Relaxed point defects in ZrTi2O6 (P1)

Each is one defect in a periodic cell, named by the atoms that it adds and removes. Nearby atoms may have rearranged, and its site needn't be the most stable one. Unless it was free, the lattice is the bulk crystal's, which may come from another functional.

N in place of one O atom (NO95Ti32Zr16, charge +1), loosely relaxed in r2SCAN:
144
Lattice="9.4365 -5.5436 0.0237 9.449 5.5445 0.0254 0.274 0.0124 14.9991" pbc="T T T"
Ti 11.832 -2.87 0.039
Ti 7.12 2.674 0.063
O 5.857 -1.729 0.821
O 10.57 3.815 0.84
O 10.933 -4.453 0.936
O 10.571 -1.74 0.859
O 15.296 -1.735 0.862
O 10.942 1.082 0.912
O 15.659 1.09 0.942
O 6.233 1.082 0.957
O 8.344 -3.262 1.554
O 13.07 -3.269 1.564
O 8.35 2.285 1.592
O 13.071 2.28 1.552
O 3.753 -0.461 1.741
O 8.481 -0.471 1.753
O 13.189 -0.462 1.752
O 17.904 -0.461 1.784
Ti 4.845 -2.113 2.437
Ti 9.541 -2.123 2.451
Ti 14.285 -2.134 2.488
Ti 2.499 0.714 2.489
Ti 7.247 0.713 2.532
Ti 11.979 0.742 2.485
Ti 16.648 0.717 2.527
Ti 9.566 3.447 2.466
O 1.271 -0.488 3.223
O 6.016 -0.507 3.233
O 6.092 -3.205 3.339
O 10.736 -0.467 3.252
O 15.433 -0.508 3.251
O 10.802 -3.203 3.376
O 6.115 2.328 3.379
O 10.842 2.374 3.352
O 8.191 -4.409 4.086
O 3.816 -1.76 4.087
O 13.236 -1.78 4.107
O 8.506 -1.74 4.143
O 3.479 1.121 4.075
O 8.233 1.097 4.149
O 12.94 1.145 4.079
O 8.53 3.78 4.116
Zr 9.696 -0.106 4.904
Zr 14.322 -0.061 4.916
Zr 0.18 -0.028 4.902
Zr 4.903 -0.046 4.89
Ti 11.91 -2.854 4.992
Ti 7.2 -2.842 4.972
Ti 7.255 2.706 4.986
Ti 11.93 2.727 4.962
O 6.253 1.144 5.826
O 10.963 1.187 5.779
O 15.632 1.17 5.834
O 10.948 -4.393 5.867
O 10.693 -1.761 5.869
O 6.075 -1.653 5.929
O 15.456 -1.699 5.927
O 10.749 3.864 5.912
O 13.096 -3.195 6.635
O 8.303 -3.143 6.583
O 3.877 -0.51 6.601
O 13.263 -0.513 6.624
O 8.346 2.408 6.634
O 13.092 2.372 6.62
O 18.014 -0.472 6.658
O 9.011 -0.239 7.087
Ti 4.843 -2.015 7.494
Ti 14.254 -2.008 7.478
Zr 11.979 0.757 7.525
Ti 9.554 3.553 7.505
Ti 9.547 -2.182 7.633
Zr 2.55 0.646 7.554
Zr 16.639 0.694 7.56
Zr 7.149 0.78 7.6
N 10.129 -0.308 8.046
O 6.07 -3.154 8.368
O 10.868 -3.191 8.404
O 1.057 -0.407 8.412
O 5.784 -0.417 8.443
O 15.203 -0.413 8.434
O 6.096 2.406 8.377
O 10.826 2.428 8.358
O 8.368 -1.721 9.143
O 3.66 -1.637 9.069
O 13.083 -1.625 9.09
O 8.401 3.907 9.112
O 8.287 -4.399 9.228
O 3.579 1.142 9.274
O 12.972 1.128 9.271
O 8.227 1.174 9.31
Ti 7.116 -2.807 9.985
Ti 11.948 -2.775 9.977
Ti 7.188 2.807 9.977
Ti 11.878 2.795 9.95
Ti 4.833 -0.038 10.091
Ti 9.474 -0.018 10.076
Ti 14.265 -0.032 10.065
Ti 18.987 -0.01 10.08
O 10.614 -1.591 10.661
O 5.864 -1.659 10.788
O 15.309 -1.639 10.785
O 10.618 3.914 10.778
O 10.715 1.142 10.886
O 15.461 1.137 10.927
O 10.706 -4.362 10.955
O 5.987 1.157 10.958
O 8.1 -3.166 11.589
O 12.808 -3.133 11.615
O 3.736 -0.393 11.647
O 8.451 -0.393 11.637
O 13.19 -0.392 11.646
O 8.082 2.408 11.612
O 12.815 2.391 11.57
O 17.912 -0.391 11.659
Ti 11.953 0.771 12.425
Zr 4.838 -2.178 12.539
Zr 9.636 -2.165 12.455
Zr 14.334 -2.167 12.545
Ti 2.493 0.764 12.452
Ti 7.211 0.768 12.486
Ti 16.685 0.759 12.486
Zr 9.599 3.396 12.521
O 10.779 -0.465 13.243
O 1.322 -0.456 13.261
O 6.047 -0.472 13.28
O 15.493 -0.47 13.289
O 6.212 -3.308 13.52
O 10.919 -3.299 13.544
O 10.931 2.238 13.521
O 6.201 2.213 13.567
O 13.138 1.235 13.934
O 8.378 -4.37 13.97
O 3.672 1.215 13.951
O 8.395 1.182 13.981
O 8.584 -1.657 14.188
O 3.818 -1.604 14.231
O 13.272 -1.615 14.239
O 8.562 3.907 14.239
Zr 9.725 -5.474 15.011
Ti 7.382 -2.85 15.005
Zr 9.748 0.041 14.979
Zr 5.023 0.096 14.993
Zr 14.454 0.08 14.998
Ti 12.087 2.69 15.025

N in place of one O atom (NO95Ti32Zr16, charge +3), loosely relaxed in r2SCAN:
144
Lattice="9.4365 -5.5436 0.0237 9.449 5.5445 0.0254 0.274 0.0124 14.9991" pbc="T T T"
Zr 9.407 -5.443 0.045
Zr 9.443 0.162 0.034
Ti 11.821 2.726 0.049
Ti 7.117 -2.807 0.081
Zr 14.146 0.193 0.083
Ti 7.142 2.734 0.084
O 11.002 -4.445 0.833
O 5.85 -1.687 0.842
O 10.574 -1.727 0.823
O 15.297 -1.689 0.873
O 6.259 1.106 0.918
O 11.012 1.101 0.916
O 15.751 1.092 0.919
O 10.58 3.84 0.858
O 13.116 -3.275 1.497
O 13.157 2.237 1.508
O 8.41 2.263 1.541
O 8.4 -3.276 1.552
O 3.748 -0.455 1.755
O 8.485 -0.452 1.787
O 13.202 -0.46 1.804
O 17.908 -0.474 1.807
Ti 4.815 -2.08 2.424
Ti 9.557 -2.096 2.46
Ti 14.286 -2.106 2.461
Ti 2.484 0.743 2.478
Ti 7.212 0.71 2.521
Ti 11.942 0.726 2.533
Ti 9.579 3.445 2.477
Ti 16.664 0.709 2.559
O 1.272 -0.466 3.211
O 10.733 -0.489 3.242
O 6.099 -3.18 3.324
O 5.998 -0.486 3.254
O 15.44 -0.488 3.266
O 10.832 -3.194 3.364
O 6.121 2.362 3.35
O 10.848 2.354 3.359
O 8.195 -4.399 4.097
O 3.796 -1.76 4.088
O 8.517 -1.755 4.106
O 13.237 -1.78 4.129
O 3.48 1.14 4.068
O 8.206 1.143 4.104
O 12.934 1.152 4.106
O 8.539 3.782 4.112
Ti 7.15 -2.809 4.914
Zr 14.32 -0.055 4.934
Zr 0.169 -0.033 4.905
Zr 4.88 -0.048 4.925
Zr 9.627 -0.045 4.905
Ti 11.94 -2.846 4.985
Ti 7.236 2.699 4.955
Ti 11.967 2.705 4.978
O 6.196 1.189 5.822
O 10.941 1.168 5.828
O 15.628 1.196 5.816
O 10.956 -4.402 5.865
O 6.031 -1.662 5.92
O 10.72 -1.701 5.907
O 15.487 -1.663 5.927
O 10.737 3.836 5.901
O 8.328 -3.188 6.572
O 3.824 -0.506 6.634
O 8.351 2.354 6.618
O 13.08 2.363 6.631
O 13.08 -3.189 6.689
O 8.618 -0.453 6.673
O 13.291 -0.501 6.654
O 18.022 -0.506 6.664
Ti 9.438 -2.029 7.401
Ti 9.585 3.486 7.428
Ti 4.8 -2.031 7.515
Ti 14.337 -2.016 7.453
Zr 7.176 0.688 7.548
Zr 11.947 0.71 7.545
Zr 16.641 0.69 7.52
Zr 2.51 0.686 7.558
O 10.734 -3.165 8.31
O 6.085 -3.144 8.359
O 1.071 -0.455 8.395
O 6.083 2.383 8.37
O 10.794 2.351 8.376
O 5.707 -0.381 8.456
O 15.262 -0.421 8.461
O 10.653 -0.574 8.595
O 3.671 -1.692 9.101
O 8.366 -1.65 9.083
O 13.235 -1.62 9.107
O 8.396 3.876 9.129
O 8.255 -4.436 9.241
O 8.245 1.115 9.262
O 13.003 1.112 9.269
Ti 11.559 -2.107 9.553
O 3.343 1.008 9.565
Ti 7.206 -2.825 9.914
Ti 7.111 2.725 9.981
Ti 11.87 2.75 9.973
Ti 9.42 5.296 9.953
Ti 14.281 -0.037 10.054
Ti 4.925 -0.222 10.179
Ti 9.442 -0.005 10.173
N 12.06 -3.853 10.613
O 5.884 -1.728 10.834
O 15.3 -1.686 10.832
O 10.582 3.838 10.803
O 10.843 -4.541 10.921
O 10.473 -1.601 10.927
O 5.985 1.129 10.946
O 10.712 1.13 10.958
O 15.479 1.096 10.974
O 8.133 -3.165 11.543
O 13.124 -0.498 11.631
O 12.827 2.344 11.559
O 8.093 2.394 11.56
O 3.774 -0.489 11.709
O 8.406 -0.377 11.697
O 17.936 -0.374 11.687
Ti 2.531 0.668 12.504
Ti 11.94 0.75 12.458
Ti 7.186 0.806 12.518
Ti 16.729 0.831 12.459
Zr 4.802 -2.247 12.622
Zr 9.563 3.361 12.572
Zr 9.515 -2.171 12.671
Zr 14.396 -2.001 12.664
O 1.302 -0.452 13.299
O 6.037 -0.418 13.319
O 10.749 -0.402 13.334
O 15.485 -0.414 13.337
O 11.125 -3.198 13.362
O 6.296 -3.271 13.55
O 6.269 2.318 13.552
O 10.971 2.273 13.555
O 3.829 1.394 13.771
O 8.573 -4.138 13.883
O 8.459 1.337 13.929
O 13.23 1.363 13.871
O 3.802 -1.514 14.26
O 8.517 -1.493 14.307
O 13.265 -1.464 14.284
O 8.532 4.018 14.251
Ti 12.12 -2.783 15.011
Zr 4.986 0.175 15

N in place of one O atom (NO95Ti32Zr16, atomic moments summing to 0.7 μB), loosely relaxed in r2SCAN:
144
Lattice="9.4365 -5.5436 0.0237 9.449 5.5445 0.0254 0.274 0.0124 14.9991" pbc="T T T"
Ti 11.814 -2.854 0.037
Ti 7.101 -2.85 0.02
Ti 7.11 2.691 0.033
Ti 11.831 2.694 0.05
O 5.846 -1.72 0.823
O 10.568 -1.722 0.843
O 10.571 3.825 0.847
O 10.929 -4.446 0.923
O 15.288 -1.723 0.852
O 6.218 1.1 0.925
O 10.936 1.096 0.93
O 15.662 1.099 0.934
O 13.065 -3.259 1.558
O 8.338 -3.246 1.554
O 8.344 2.298 1.565
O 13.07 2.284 1.564
O 3.729 -0.453 1.733
O 8.46 -0.449 1.74
O 13.18 -0.457 1.762
O 17.903 -0.452 1.77
Ti 4.846 -2.116 2.454
Ti 9.542 -2.101 2.463
Ti 14.27 -2.116 2.477
Ti 2.489 0.721 2.489
Ti 7.221 0.723 2.509
Ti 11.933 0.723 2.512
Ti 16.652 0.734 2.526
Ti 9.552 3.449 2.466
O 1.258 -0.482 3.222
O 5.987 -0.491 3.222
O 10.703 -0.478 3.244
O 15.436 -0.493 3.242
O 6.083 -3.203 3.339
O 10.808 -3.189 3.361
O 6.102 2.349 3.361
O 10.821 2.364 3.368
O 8.196 -4.411 4.081
O 3.793 -1.759 4.085
O 8.505 -1.754 4.1
O 13.234 -1.766 4.106
O 3.477 1.129 4.069
O 8.205 1.124 4.101
O 12.919 1.139 4.097
O 8.516 3.783 4.107
Zr 9.624 -0.057 4.943
Zr 14.335 -0.05 4.912
Zr 4.89 -0.044 4.903
Zr 9.614 5.503 4.933
Ti 7.233 -2.838 5.007
Ti 11.913 -2.834 4.989
Ti 7.222 2.706 4.978
Ti 11.928 2.72 4.975
O 10.937 -4.379 5.837
O 6.214 1.174 5.819
O 10.955 1.175 5.832
O 15.643 1.17 5.831
O 6.028 -1.67 5.902
O 10.72 -1.717 5.873
O 15.461 -1.689 5.922
O 10.741 3.857 5.912
O 8.319 -3.185 6.579
O 13.079 -3.171 6.627
O 3.848 -0.485 6.612
O 13.296 -0.501 6.624
O 8.366 2.373 6.616
O 13.103 2.402 6.609
O 8.599 -0.481 6.678
O 18.004 -0.501 6.659
Ti 4.841 -2.001 7.488
Ti 14.27 -2.022 7.501
Zr 2.512 0.69 7.542
Zr 7.209 0.701 7.543
Zr 12.032 0.752 7.542
Ti 9.55 3.526 7.51
Ti 9.53 -2.03 7.563
Zr 16.652 0.693 7.559
O 6.076 -3.146 8.357
O 10.816 -3.134 8.381
O 1.05 -0.403 8.403
O 5.773 -0.406 8.419
N 10.477 -0.429 8.406
O 15.209 -0.412 8.439
O 6.097 2.408 8.364
O 10.829 2.409 8.375
O 8.355 -1.683 9.113
O 3.666 -1.631 9.081
O 13.089 -1.625 9.099
O 8.401 3.885 9.106
O 8.264 -4.412 9.246
O 8.278 1.137 9.257
O 3.561 1.155 9.253
O 13.009 1.163 9.29
Ti 7.136 -2.785 9.96
Ti 11.901 -2.759 9.967
Ti 7.166 2.784 9.954
Ti 11.895 2.799 9.963
Ti 4.823 -0.025 10.05
Ti 9.519 0.016 10.109
Ti 14.269 -0.028 10.072
Ti 18.984 -0.015 10.079
O 10.615 -1.607 10.746
O 5.874 -1.646 10.769
O 15.321 -1.644 10.787
O 10.622 3.923 10.773
O 10.713 -4.373 10.93
O 6.01 1.148 10.915
O 15.456 1.144 10.934
O 10.71 1.196 10.962
O 8.099 -3.159 11.576
O 12.816 -3.136 11.59
O 3.747 -0.378 11.629
O 8.1 2.39 11.578
O 12.823 2.409 11.594
O 8.451 -0.404 11.677
O 13.192 -0.378 11.654
O 17.913 -0.392 11.664
Ti 2.502 0.773 12.435
Zr 4.863 -2.151 12.519
Zr 9.598 -2.158 12.492
Zr 14.309 -2.15 12.541
Ti 7.216 0.774 12.461
Ti 11.955 0.783 12.462
Ti 16.683 0.767 12.477
Zr 9.607 3.375 12.503
O 1.331 -0.452 13.248
O 10.778 -0.451 13.27
O 6.038 -0.444 13.277
O 15.489 -0.448 13.292
O 6.215 -3.287 13.516
O 10.929 -3.289 13.531
O 6.212 2.253 13.53
O 10.936 2.249 13.551
O 3.681 1.228 13.934
O 8.394 -4.336 13.956
O 8.399 1.214 13.962
O 13.134 1.236 13.963
O 3.824 -1.601 14.222
O 8.567 -1.624 14.215
O 13.269 -1.603 14.242
O 8.565 3.921 14.219
Zr 9.724 -5.469 14.989
Zr 5 0.097 14.996
Zr 9.738 0.077 14.984
Zr 14.45 0.086 15.012

N in place of one O atom (NO95Ti32Zr16, charge +2, atomic moments summing to 0.8 μB), loosely relaxed in r2SCAN:
144
Lattice="9.4365 -5.5436 0.0237 9.449 5.5445 0.0254 0.274 0.0124 14.9991" pbc="T T T"
Ti 11.831 2.714 0.041
Zr 9.353 -5.476 0.088
Ti 7.136 -2.823 0.07
Ti 11.982 -2.837 0.117
Ti 7.099 2.664 0.084
O 10.919 -4.416 0.841
O 10.588 -1.756 0.761
O 5.862 -1.719 0.822
O 15.315 -1.72 0.888
O 6.232 1.069 0.943
O 10.972 1.107 0.921
O 15.77 1.06 0.897
O 10.562 3.829 0.855
O 8.387 -3.289 1.541
O 13.087 -3.23 1.562
O 8.367 2.255 1.551
O 13.103 2.294 1.55
O 8.49 -0.466 1.745
O 3.739 -0.437 1.697
O 13.207 -0.435 1.748
O 17.881 -0.49 1.846
Ti 9.594 -2.105 2.435
Ti 4.825 -2.085 2.451
Ti 14.352 -2.067 2.538
Ti 2.472 0.71 2.459
Ti 7.235 0.69 2.519
Ti 11.968 0.723 2.5
Ti 9.559 3.419 2.485
Ti 16.646 0.738 2.571
O 1.263 -0.487 3.207
O 5.986 -0.498 3.239
O 10.732 -0.503 3.206
O 6.108 -3.193 3.325
O 15.409 -0.487 3.282
O 10.823 -3.206 3.351
O 6.111 2.35 3.376
O 10.83 2.345 3.37
O 3.464 1.114 4.045
O 8.198 -4.412 4.103
O 3.79 -1.762 4.076
O 8.522 -1.777 4.074
O 13.234 -1.774 4.129
O 8.209 1.127 4.099
O 12.928 1.133 4.102
O 8.53 3.766 4.129
Zr 9.633 -0.061 4.889
Zr 0.178 -0.046 4.911
Zr 4.888 -0.034 4.912
Ti 11.941 -2.866 4.996
Ti 7.206 -2.821 4.964
Zr 14.301 -0.056 4.99
Ti 7.235 2.707 5.029
Ti 11.937 2.698 4.977
O 6.219 1.168 5.832
O 10.933 1.166 5.824
O 15.649 1.175 5.831
O 10.952 -4.398 5.861
O 6.009 -1.686 5.897
O 10.73 -1.712 5.893
O 10.74 3.842 5.912
O 15.455 -1.687 5.956
O 8.345 -3.186 6.597
O 13.079 -3.196 6.642
O 3.831 -0.505 6.61
O 8.566 -0.506 6.593
O 8.357 2.359 6.637
O 13.077 2.355 6.615
O 13.249 -0.519 6.675
O 18.011 -0.503 6.658
Ti 9.507 -2.011 7.449
Ti 4.789 -2.027 7.473
Ti 14.247 -2.025 7.548
Zr 7.228 0.665 7.549
Ti 9.573 3.527 7.485
Zr 2.525 0.68 7.574
Zr 11.915 0.704 7.569
Zr 16.642 0.669 7.556
O 6.061 -3.157 8.338
O 10.773 -3.152 8.371
O 1.057 -0.426 8.413
O 5.745 -0.401 8.422
O 10.473 -0.411 8.427
O 15.19 -0.419 8.446
O 6.08 2.384 8.368
O 10.802 2.404 8.385
O 8.341 -1.623 9.039
O 3.639 -1.632 9.07
O 8.399 3.904 9.109
O 8.248 -4.413 9.25
O 13.088 -1.679 9.17
O 8.231 1.142 9.286
O 12.985 1.144 9.275
O 3.516 1.176 9.366
Ti 11.765 -2.777 9.916
Ti 7.135 -2.748 9.875
Ti 7.171 2.779 9.91
Ti 4.837 -0.048 10.042
Ti 9.545 -0.028 10.047
Ti 11.87 2.792 9.971
Ti 9.512 5.479 10.037
Ti 14.237 -0.021 10.069
O 10.503 -1.661 10.75
O 5.871 -1.653 10.754
O 15.322 -1.636 10.763
O 10.595 3.878 10.834
O 10.739 -4.472 10.922
O 10.71 1.137 10.925
O 5.903 1.183 10.987
O 15.428 1.153 10.984
O 8.069 -3.134 11.511
O 3.741 -0.472 11.623
O 8.023 2.402 11.591
O 12.817 2.378 11.574
O 8.436 -0.409 11.65
O 13.195 -0.4 11.67
O 17.905 -0.398 11.682
N 12.433 -2.86 12.007
Ti 2.451 0.528 12.398
Ti 16.715 0.817 12.432
Zr 4.897 -2.251 12.51
Zr 9.448 -2.1 12.529
Ti 7.199 0.768 12.454
Ti 11.946 0.775 12.457
Zr 14.462 -2.089 12.554
Zr 9.526 3.343 12.559
O 11.44 -2.914 12.938
O 6.051 -0.5 13.242
O 1.265 -0.46 13.325
O 10.738 -0.412 13.264
O 15.551 -0.447 13.3
O 10.946 2.266 13.543
O 6.278 -3.334 13.559
O 6.144 2.155 13.616
O 8.669 -4.116 13.83
O 3.574 1.149 13.934
O 13.163 1.25 13.932
O 8.427 1.287 13.912
O 3.85 -1.622 14.188
O 8.526 -1.52 14.25
O 13.372 -1.592 14.268
O 8.506 3.968 14.256
Zr 5.026 0.091 14.93
Zr 9.743 0.137 14.987
Zr 14.475 0.124 15.007

N in place of one O atom (NO95Ti32Zr16, charge -1), loosely relaxed in r2SCAN:
144
Lattice="9.4365 -5.5436 0.0237 9.449 5.5445 0.0254 0.274 0.0124 14.9991" pbc="T T T"
Ti 7.095 -2.853 0.027
Ti 11.814 -2.849 0.031
Ti 7.096 2.691 0.019
Ti 11.832 2.689 0.042
O 5.843 -1.721 0.824
O 10.566 -1.717 0.838
O 10.569 3.826 0.841
O 10.923 -4.438 0.927
O 15.286 -1.718 0.854
O 6.214 1.104 0.924
O 10.933 1.103 0.931
O 15.66 1.093 0.931
O 8.337 -3.247 1.551
O 13.059 -3.245 1.564
O 8.344 2.297 1.558
O 13.064 2.29 1.563
O 3.727 -0.44 1.725
O 8.455 -0.444 1.742
O 13.177 -0.449 1.756
O 17.897 -0.444 1.774
Ti 4.855 -2.124 2.464
Ti 9.546 -2.102 2.465
Ti 14.268 -2.101 2.474
Ti 2.495 0.724 2.486
Ti 7.214 0.727 2.506
Ti 11.932 0.73 2.511
Ti 16.64 0.744 2.536
Ti 9.548 3.449 2.459
O 1.257 -0.475 3.221
O 5.981 -0.485 3.222
O 10.7 -0.474 3.233
O 6.079 -3.204 3.327
O 15.426 -0.483 3.252
O 10.812 -3.183 3.363
O 6.099 2.36 3.353
O 10.818 2.367 3.36
O 8.195 -4.405 4.083
O 3.783 -1.758 4.083
O 8.512 -1.76 4.086
O 13.231 -1.759 4.108
O 3.482 1.131 4.071
O 8.199 1.136 4.088
O 12.915 1.137 4.098
O 8.513 3.787 4.104
Zr 4.89 -0.055 4.913
Zr 9.605 -0.053 4.93
Zr 14.326 -0.043 4.935
Zr 9.61 5.505 4.931
Ti 11.922 -2.834 4.992
Ti 7.212 2.711 4.979
Ti 11.928 2.717 4.983
Ti 7.281 -2.837 5.077
O 10.939 -4.378 5.828
O 6.207 1.18 5.813
O 10.934 1.179 5.82
O 15.646 1.173 5.836
O 6.003 -1.681 5.902
O 10.737 -1.695 5.875
O 15.457 -1.687 5.914
O 10.74 3.86 5.907
O 8.328 -3.189 6.587
O 13.077 -3.167 6.625
O 3.844 -0.489 6.622
O 8.518 -0.514 6.595
O 13.287 -0.498 6.642
O 8.363 2.37 6.609
O 13.089 2.394 6.608
O 18.002 -0.504 6.657
Ti 4.827 -2.009 7.49
Ti 14.265 -2.015 7.517
Zr 2.496 0.696 7.547
Zr 7.221 0.696 7.541
Ti 9.55 3.524 7.509
Ti 9.636 -1.894 7.599
Zr 11.959 0.726 7.559
Zr 16.676 0.712 7.561
O 10.829 -3.175 8.39
O 6.092 -3.136 8.362
O 1.05 -0.417 8.4
O 5.777 -0.412 8.418
N 10.503 -0.434 8.417
O 15.222 -0.405 8.432
O 6.101 2.41 8.356
O 10.827 2.424 8.374
O 3.673 -1.65 9.091
O 8.387 -1.654 9.137
O 13.141 -1.663 9.125
O 8.406 3.888 9.107
O 8.272 -4.409 9.261
O 3.565 1.137 9.252
O 8.256 1.15 9.258
O 13.016 1.148 9.281
Ti 7.181 2.761 9.943
Ti 7.147 -2.781 9.956
Ti 11.885 -2.761 9.961
Ti 9.569 -0.052 10.006
Ti 4.823 -0.03 10.044
Ti 11.896 2.773 9.969
Ti 14.275 -0.038 10.058
Ti 18.989 -0.028 10.078
O 5.884 -1.654 10.769
O 10.621 -1.655 10.812
O 15.338 -1.648 10.787
O 10.62 3.899 10.778
O 10.727 -4.405 10.924
O 6.005 1.142 10.915
O 15.463 1.14 10.931
O 10.745 1.158 10.936
O 8.096 -3.161 11.578
O 12.822 -3.156 11.587
O 3.748 -0.389 11.632
O 8.101 2.389 11.585
O 12.829 2.401 11.595
O 8.456 -0.404 11.676
O 13.198 -0.388 11.655
O 17.917 -0.392 11.667
Ti 7.244 0.75 12.432
Ti 2.507 0.768 12.432
Ti 11.939 0.767 12.436
Zr 4.866 -2.153 12.518
Zr 9.574 -2.151 12.523
Zr 14.316 -2.16 12.518
Ti 16.679 0.764 12.469
Zr 9.6 3.38 12.516
O 6.041 -0.452 13.271
O 15.494 -0.45 13.29
O 1.326 -0.45 13.254
O 10.773 -0.447 13.285
O 6.211 -3.296 13.519
O 10.93 -3.288 13.53
O 10.932 2.248 13.54
O 6.203 2.253 13.536
O 8.401 -4.323 13.949
O 3.673 1.218 13.944
O 8.396 1.222 13.958
O 13.126 1.232 13.965
O 3.825 -1.604 14.218
O 8.549 -1.608 14.24
O 13.274 -1.61 14.233
O 8.555 3.932 14.224
Zr 9.722 -5.463 14.997
Zr 5.009 0.093 14.982
Zr 9.73 0.093 14.991
Zr 14.443 0.088 14.999

One interstitial H atom (HO96Ti32Zr16, charge -1), loosely relaxed in r2SCAN:
145
Lattice="9.4365 -5.5436 0.0237 9.449 5.5445 0.0254 0.274 0.0124 14.9991" pbc="T T T"
Ti 7.119 -2.819 0.025
Zr 4.7 0.147 0.041
Ti 11.82 2.711 0.04
Ti 11.795 -2.794 0.194
O 10.336 -1.602 0.511
O 5.837 -1.713 0.833
O 10.579 3.839 0.849
O 15.296 -1.706 0.858
O 6.304 1.074 0.876
O 10.946 1.11 0.924
O 15.662 1.102 0.933
O 10.948 -4.453 0.995
O 8.387 -3.265 1.487
O 3.819 2.122 1.508
O 13.104 2.23 1.541
O 8.39 2.278 1.51
O 8.496 -0.446 1.737
O 3.73 -0.525 1.761
O 13.149 -0.508 1.758
O 17.927 -0.445 1.781
H 11.436 -2.428 1.905
Ti 9.764 -2.094 2.291
Ti 4.852 -2.135 2.436
Ti 14.299 -2.155 2.491
Ti 2.509 0.657 2.546
Ti 7.252 0.699 2.498
Ti 11.96 0.733 2.504
Ti 16.66 0.727 2.506
Ti 9.562 3.424 2.464
O 1.299 -0.563 3.246
O 10.744 -0.555 3.19
O 6.007 -0.495 3.218
O 15.428 -0.49 3.239
O 6.12 -3.195 3.336
O 6.147 2.344 3.343
O 10.832 2.318 3.355
O 10.759 -3.386 3.555
O 8.172 -4.443 4.096
O 3.807 -1.809 4.091
O 8.548 -1.809 4.075
O 13.237 -1.829 4.104
O 3.513 1.071 4.108
O 8.243 1.114 4.082
O 12.933 1.096 4.094
O 8.535 3.774 4.102
Ti 7.275 -2.842 4.943
Zr 4.931 -0.108 4.931
Zr 9.618 -0.127 4.895
Zr 14.348 -0.084 4.944
Zr 0.201 -0.011 4.895
Ti 11.91 -2.913 4.997
Ti 7.249 2.694 4.995
Ti 11.929 2.689 4.996
O 6.246 1.142 5.807
O 10.941 1.128 5.807
O 15.656 1.143 5.847
O 10.966 -4.429 5.923
O 6.031 -1.722 5.906
O 10.752 -1.723 5.927
O 15.464 -1.719 5.916
O 10.743 3.831 5.907
O 8.378 -3.195 6.604
O 3.852 -0.534 6.618
O 8.575 -0.513 6.613
O 13.28 -0.523 6.645
O 18.023 -0.495 6.637
O 13.079 2.348 6.625
O 8.363 2.365 6.618
O 13.1 -3.22 6.671
Ti 4.833 -2.048 7.486
Ti 9.561 -2.039 7.51
Ti 14.241 -2.046 7.521
Ti 9.539 3.53 7.511
Zr 2.542 0.635 7.601
Zr 7.232 0.665 7.557
Zr 11.936 0.679 7.557
Zr 16.668 0.679 7.569
O 6.093 2.384 8.347
O 6.093 -3.152 8.362
O 10.814 -3.161 8.39
O 1.046 -0.431 8.428
O 5.769 -0.427 8.417
O 10.494 -0.431 8.429
O 15.217 -0.419 8.448
O 10.81 2.397 8.359
O 13.1 -1.65 9.122
O 3.642 -1.634 9.078
O 8.378 -1.648 9.086
O 8.368 3.906 9.083
O 8.282 1.145 9.248
O 8.27 -4.399 9.262
O 12.994 1.145 9.267
O 3.563 1.152 9.294
Ti 7.131 2.797 9.938
Ti 7.165 -2.767 9.955
Ti 11.859 -2.758 9.977
Ti 11.856 2.788 9.961
Ti 4.816 -0.05 10.055
Ti 9.529 -0.028 10.057
Ti 14.26 -0.029 10.057
Ti 18.977 -0.024 10.105
O 5.869 -1.653 10.78
O 10.572 -1.655 10.791
O 15.293 -1.65 10.804
O 10.574 3.884 10.799
O 10.716 -4.403 10.94
O 6.003 1.145 10.888
O 15.455 1.14 10.925
O 10.732 1.154 10.897
O 8.074 2.419 11.539
O 8.1 -3.133 11.57
O 12.778 -3.122 11.617
O 3.738 -0.362 11.647
O 8.431 -0.368 11.613
O 12.81 2.426 11.581
O 13.172 -0.368 11.655
O 17.888 -0.376 11.68
Ti 7.194 0.785 12.417
Ti 11.942 0.799 12.44
Zr 4.837 -2.117 12.542
Ti 2.494 0.798 12.481
Ti 16.639 0.798 12.472
Zr 9.579 -2.151 12.573
Zr 14.25 -2.119 12.573
Zr 9.532 3.386 12.556
O 10.711 -0.378 13.219
O 1.309 -0.444 13.27
O 5.994 -0.375 13.284
O 15.455 -0.409 13.307
O 6.201 -3.256 13.508
O 6.19 2.302 13.522
O 10.887 -3.321 13.598
O 10.923 2.273 13.552
O 8.417 1.351 13.844
O 8.388 -4.267 13.93
O 13.127 1.265 13.944
O 3.658 1.275 13.968
O 3.812 -1.563 14.247
O 8.426 -1.512 14.16
O 13.239 -1.572 14.287
O 8.535 4.007 14.251
Zr 9.722 -5.385 14.99
Zr 14.416 0.119 15.03
Zr 9.686 0.205 14.959
Ti 7.362 2.737 15.013
